Relaxed structures: amorphous Fe60Co14Sc14B12

A learned potential made each cell by melting and quenching, and DFT then relaxed it at 0 K.

A cell of the glass, with its volume free (12 B, 14 Co, 60 Fe and 14 Sc atoms), relaxed in r2SCAN:
100
Lattice="10.7411 0 0 0 10.7411 0 0 0 10.7411" pbc="T T T"
Sc 4.787 7.25 0.116
B 6.402 1.19 0.238
B 8.009 4.125 0.201
Co 1.083 9.338 0.238
Co 3.035 4.336 0.314
Fe 6.056 4.978 0.64
Co 8.571 8.972 0.682
Fe 3.177 1.947 0.933
Fe 5.911 9.656 0.998
Co 3.372 10.103 1.233
Fe 2.434 7.702 1.266
Fe 7.954 0.461 1.521
Fe 1.14 0.813 1.533
Fe 6.959 2.909 1.633
Fe 0.686 5.798 1.604
Fe 8.685 5.322 1.737
Sc 9.652 2.61 1.76
Fe 7.071 7.407 1.758
Fe 5.233 1.117 1.942
B 0.585 8.018 1.895
Fe 3.474 5.638 2.138
Fe 10.277 9.766 2.08
Fe 4.588 3.482 2.368
Fe 9.496 7.433 2.591
Sc 1.75 3.501 2.749
Fe 4.457 7.722 2.748
Co 6.061 5.54 2.891
Fe 1.937 9.513 2.933
Fe 7.239 9.412 3.14
Fe 3.092 1.014 3.271
Fe 4.797 9.914 3.365
B 7.929 6.261 3.52
Fe 7.868 3.976 3.614
Fe 9.227 0.394 3.655
B 9.168 9.08 3.726
Co 0.731 1.003 3.869
Sc 1.616 7.03 3.983
Sc 6.729 1.216 4.249
Sc 10.014 5.066 4.319
Co 6.281 7.619 4.383
Co 9.368 2.513 4.498
Fe 3.764 2.864 4.617
Fe 5.912 3.717 4.62
B 0.492 2.873 4.822
Sc 4.231 5.569 4.789
Fe 0.079 9.161 4.877
Fe 3.8 8.323 4.999
Fe 9.024 7.417 5.074
Co 4.326 0.444 5.315
Fe 2.204 10.194 5.311
Fe 1.723 4.586 5.407
Fe 7.17 5.701 5.42
Fe 8.286 9.748 5.451
Fe 1.998 1.925 5.779
Fe 5.872 9.505 5.751
B 1.458 8.405 6.34
Sc 10.243 0.808 6.37
Fe 0.446 6.521 6.408
Fe 5.129 2.428 6.498
Sc 7.836 2.895 6.667
Fe 0.029 3.626 6.689
B 6.077 0.643 6.779
Fe 5.179 7.138 6.767
Co 7.437 7.97 6.823
Fe 2.783 6.379 6.896
Fe 5.736 4.786 7.067
Fe 3.134 3.726 7.152
Fe 9.998 8.719 7.159
Co 3.309 8.813 7.16
Fe 7.826 10.545 7.621
Sc 3.58 0.628 7.709
Sc 9.019 5.785 7.804
Fe 1.237 10.086 7.939
Fe 1.184 2.005 8.212
B 5.073 3.282 8.398
Fe 1.42 7.76 8.388
Fe 1.214 4.787 8.458
Sc 5.591 9.235 8.524
B 3.782 7.371 8.573
Fe 6.129 1.487 8.713
Fe 9.725 2.991 8.696
Fe 6.363 6.63 8.722
Fe 8.376 8.423 8.922
Fe 4.212 5.166 8.965
Fe 6.98 4.207 9.115
Fe 3.23 2.687 9.327
Co 3.092 9.089 9.652
Sc 10.017 0.185 9.836
Fe 2.063 0.535 9.998
Co 2.381 6.422 10.025
Fe 7.369 10.436 9.975
Fe 8.007 2.184 10.164
Fe 4.582 0.4 10.26
Co 9.899 4.516 10.397
Fe 7.898 6.287 10.442
Sc 10.444 7.181 10.401
B 6.969 8.242 10.412
Fe 0.96 2.789 10.54
Fe 5.234 2.908 10.563
B 1.112 4.934 10.587

A cell of the glass, with its volume free (12 B, 14 Co, 60 Fe and 14 Sc atoms), relaxed in r2SCAN:
100
Lattice="10.7433 0 0 0 10.7433 0 0 0 10.7433" pbc="T T T"
Fe 4.428 4.791 0.041
Fe 2.12 6.197 0.113
Fe 10.595 2.853 0.188
Fe 10.231 5.809 0.236
Fe 7.961 9.834 0.215
Fe 3.458 0.361 0.343
Co 6.481 2.992 0.328
Sc 2.204 3.321 0.393
B 6.377 8.595 0.523
Fe 0.907 0.736 0.845
Co 5.989 6.621 0.946
Fe 5.958 0.604 1.004
B 3.976 6.867 1
Sc 8.633 1.678 1.289
Co 8.054 7.584 1.285
Co 7.995 5.043 1.395
Fe 4.613 8.941 1.499
Fe 4.379 2.455 1.553
B 9.787 4.113 1.632
B 0.63 6.879 1.551
Sc 10.136 9.051 1.84
Fe 3.466 5.15 2.102
Fe 2.159 9.798 2.059
Fe 2.479 7.445 2.227
Fe 0.931 4.988 2.396
Sc 5.946 4.38 2.546
Fe 2.341 1.563 2.706
Fe 0.227 2.597 2.72
Fe 9.625 6.131 2.72
B 0.617 0.403 2.944
B 2.393 3.607 2.879
Fe 4.252 0.294 3.046
Co 6.359 1.781 3.029
Fe 4.915 7.064 3.142
Sc 6.642 9.44 3.107
Fe 7.354 6.533 3.337
Co 0.649 7.318 3.612
Fe 4.087 3.12 3.942
Sc 8.705 3.681 3.889
Sc 9.042 0.47 4.028
Fe 3.544 8.877 4.019
B 2.196 10.651 3.963
Fe 0.545 9.428 4.218
Fe 9.045 8.049 4.472
B 5.083 1.393 4.593
Sc 2.822 5.93 4.619
Fe 1.499 3.327 4.715
Fe 10.741 5.318 4.901
Fe 0.633 1.013 5.02
Fe 6.212 3.395 5.091
Co 5.883 5.651 5.056
Fe 3.047 1.339 5.261
Fe 6.605 7.819 5.31
Co 6.86 1.203 5.394
B 3.275 3.527 5.708
Fe 4.975 10.212 5.704
Fe 8.433 5.77 5.761
Fe 7.619 9.797 5.894
Fe 0.397 7.401 6.128
Co 9.947 9.638 6.096
Fe 4.385 7.614 6.332
Sc 2.095 9.599 6.339
Co 4.819 2.216 6.53
Sc 10.372 3.12 6.614
Fe 8.621 1.046 6.833
B 1.586 1.4 6.828
Fe 1.52 5.141 6.823
B 10.189 5.656 7.002
Fe 8.749 7.745 7.216
Sc 4.57 4.835 7.273
Fe 2.494 3.048 7.404
Fe 6.67 6.339 7.371
Fe 0.031 0.409 7.631
Fe 6.121 0.497 7.646
Sc 7.315 3.359 7.641
Fe 6.217 8.765 7.575
Co 2.47 7.228 7.748
Fe 3.373 0.785 7.79
Co 0.121 8.887 8.225
Fe 3.918 9.307 8.222
Fe 8.316 9.9 8.426
Fe 8.779 5.695 8.573
Fe 0.364 6.622 8.655
Fe 9.513 1.995 8.968
Fe 0.301 4.265 9.006
Fe 2.631 4.9 8.964
Fe 1.295 1.813 9.072
Sc 4.672 7.073 9.309
Fe 1.808 10.193 9.32
Sc 4.682 2.305 9.419
Fe 7.2 7.705 9.504
Fe 7.379 1.196 9.657
Fe 6.54 5.094 9.678
Fe 5.644 9.928 9.754
Co 9.398 7.978 9.902
Fe 10.089 10.547 10.018
Fe 8.614 3.869 10.243
B 8.169 6.19 10.53
Co 0.836 8.238 10.624
Fe 3.047 8.655 10.592

A cell of the glass, with its volume free (12 B, 14 Co, 60 Fe and 14 Sc atoms), relaxed in r2SCAN:
100
Lattice="10.7235 0 0 0 10.7235 0 0 0 10.7235" pbc="T T T"
B 9.257 4.94 0.064
Fe 7.085 5.169 0.426
Fe 0.319 1.641 0.488
Co 5.241 6.929 0.545
Fe 6.226 2.862 0.618
Fe 10.201 6.916 0.601
Fe 7.49 7.679 0.712
Sc 2.429 6.08 0.804
Sc 10.067 9.718 0.862
Co 3.53 8.596 1.026
Co 0.258 4.373 1.2
Sc 4.794 0.669 1.326
Fe 1.941 10.559 1.277
B 1.89 2.86 1.402
B 3.621 3.136 1.359
Fe 8.913 3.153 1.42
Fe 4.956 4.762 1.653
Fe 7.498 10.249 1.697
B 9.27 1.073 2.007
Co 8.798 5.474 2.054
B 6.892 4.067 2.21
Fe 1.114 8.437 2.235
Fe 5.738 8.678 2.285
Co 7.324 1.811 2.533
Fe 8.929 7.875 2.556
Co 0.408 2.25 2.698
Co 4.293 6.699 2.729
Fe 6.737 6.396 2.799
Fe 0.282 6.309 2.907
Fe 5.199 2.838 3.095
Fe 3.403 9.403 3.209
Sc 2.807 1.39 3.351
Sc 2.504 4.385 3.371
Fe 0.5 10.686 3.425
Fe 8.874 10.165 3.527
Fe 10.281 4.202 3.582
Fe 2.388 7.132 3.774
Fe 7.786 4.065 3.975
Sc 5.766 0.074 4.131
Fe 5.582 4.957 4.248
Fe 10.312 8.18 4.419
Fe 7.439 8.415 4.35
Sc 9.105 1.861 4.477
Fe 8.865 6.151 4.604
Fe 4.977 7.889 4.577
B 4.311 3.479 4.916
Co 1.663 8.973 5.004
Fe 0.984 2.67 5.068
Co 6.286 2.474 5.265
Co 3.738 5.768 5.388
B 3.062 7.695 5.723
Fe 10.006 10.211 5.721
Fe 7.744 0.058 5.82
Fe 3.595 1.778 5.825
Sc 0.859 6.15 5.845
Fe 3.76 9.797 5.825
Fe 1.462 0.346 5.862
Fe 9.864 4 5.855
Fe 6.58 6.492 5.926
Co 2.663 3.899 6.216
Fe 6.17 9.063 6.32
Fe 7.66 4.321 6.406
B 0.411 8.639 6.567
Sc 8.745 7.994 6.832
Fe 5.448 0.843 6.997
Fe 10.213 1.665 7.039
B 1.753 2.107 7.002
Fe 4.527 7.333 7.085
Sc 5.266 4.127 7.183
Fe 7.67 2.045 7.316
Fe 2.271 8.593 7.603
B 9.202 3.371 7.741
Fe 0.771 3.828 7.707
Fe 9.441 5.378 7.748
Fe 2.803 0.419 7.802
B 7.338 5.848 7.9
Fe 4.659 9.584 8.119
Fe 7.412 10.359 8.073
Fe 3.35 2.713 8.33
Sc 2.748 5.71 8.377
Fe 6.594 7.862 8.429
Fe 0.09 7.554 8.523
Sc 0.05 10.16 8.532
Co 1.061 1.685 8.983
B 4.292 0.665 9.203
Fe 5.825 1.959 9.18
Fe 7.554 3.936 9.15
Fe 5.652 5.908 9.233
Fe 8.515 6.489 9.529
Co 3.942 7.79 9.457
Fe 0.318 5.506 9.611
Fe 8.557 8.854 9.572
Fe 9.993 3.321 9.663
Fe 2.953 9.96 9.907
Fe 1.83 3.71 10.14
Fe 4.417 4.001 10.125
Sc 8.361 1.186 10.16
Sc 5.922 9.572 10.306
Co 1.393 8.207 10.364
Fe 2.926 1.672 10.537

A cell of the glass, with its volume free (12 B, 14 Co, 60 Fe and 14 Sc atoms), relaxed in r2SCAN:
100
Lattice="10.7464 0 0 0 10.7464 0 0 0 10.7464" pbc="T T T"
Fe 4.559 0.106 0.034
Fe 2.958 4.62 0.028
Co 9.822 3.05 0.402
Fe 5.635 4.512 0.503
Fe 6.917 0.029 0.622
Fe 3.766 2.533 0.759
Co 0.124 0.965 0.87
B 6.204 6.618 0.938
Fe 4.167 6.809 0.859
Sc 1.488 6.937 0.888
B 8.807 1.013 1.194
B 5.639 1.558 1.237
Fe 7.44 2.551 1.21
B 10.251 8.644 1.204
Fe 3.174 9.191 1.255
Fe 2.336 0.795 1.621
Sc 7.874 8.261 1.585
Sc 8.273 5.125 1.852
Sc 1.015 3.761 1.979
Co 3.577 4.841 2.242
Fe 5.207 8.851 2.315
Fe 1.076 9.389 2.329
Fe 9.619 10.25 2.418
Fe 5.426 3.175 2.506
Fe 4.454 0.608 2.624
Fe 9.489 2.325 2.762
Co 5.748 6.166 2.917
Fe 3.119 7.134 2.933
Sc 7.123 0.57 3.222
Fe 0.75 0.892 3.29
Fe 3.071 2.766 3.403
Sc 10.387 7.379 3.382
Fe 2.982 9.625 3.655
B 9.028 9.439 4.146
Fe 10.058 4.518 4.223
Sc 7.376 3.548 4.324
Fe 1.889 5.192 4.292
Fe 4.529 4.773 4.405
Fe 8.405 6.205 4.449
Sc 6.85 8.258 4.358
Co 9.215 0.799 4.575
Fe 5.093 2.116 4.666
Fe 0.94 2.703 4.71
Fe 5.061 10.265 4.75
Fe 4.34 7.571 4.797
Fe 1.834 7.724 4.81
Fe 2.808 0.898 4.939
B 9.181 8.223 5.341
Fe 6.313 5.869 5.521
Sc 0.419 10.099 5.485
Fe 9.553 2.62 5.863
Fe 7.017 1.248 6.02
Fe 8.153 9.934 5.981
Sc 3.161 3.353 6.205
Fe 10.548 6.772 6.168
Co 3.182 9.261 6.199
Fe 0.543 4.389 6.331
Fe 8.607 4.811 6.428
Co 7.913 7.258 6.62
Fe 4.704 0.927 6.749
Fe 5.815 3.639 6.675
Fe 2.278 6.302 6.675
Fe 5.98 9.297 6.693
B 1.306 8.229 6.817
B 2.721 0.463 7.051
Fe 1.117 1.801 7.27
Fe 9.197 0.857 7.429
Sc 4.821 7.024 7.399
Co 7.553 2.666 7.865
B 2.671 8.112 7.898
Co 6.965 5.445 7.989
B 0.743 5.591 8.012
Sc 9.6 8.895 8.046
Fe 1.549 9.907 8.122
Fe 4.103 9.951 8.345
Fe 1.925 3.93 8.352
Fe 9.392 6.089 8.382
Sc 10 3.402 8.517
Co 7.059 8.015 8.603
Sc 6.728 0.022 8.696
Co 3.591 1.782 8.751
Fe 4.263 4.08 8.776
Fe 0.863 7.457 8.79
B 6.214 3.924 8.921
Fe 2.806 6.156 9.026
Fe 0.026 0.709 9.24
Co 5.264 6.204 9.7
Fe 3.157 8.424 9.844
Fe 8.488 1.557 9.893
Fe 5.819 2.237 9.988
Co 7.813 3.971 10.018
Co 2.335 0.277 10.065
Fe 0.609 5.08 10.077
Fe 1.508 2.54 10.229
Fe 7.603 6.396 10.233
B 9.382 5.149 10.35
Fe 0.749 9.302 10.432
Fe 9.801 7.264 10.518
Fe 5.692 8.563 10.555
Fe 9.09 9.958 10.637
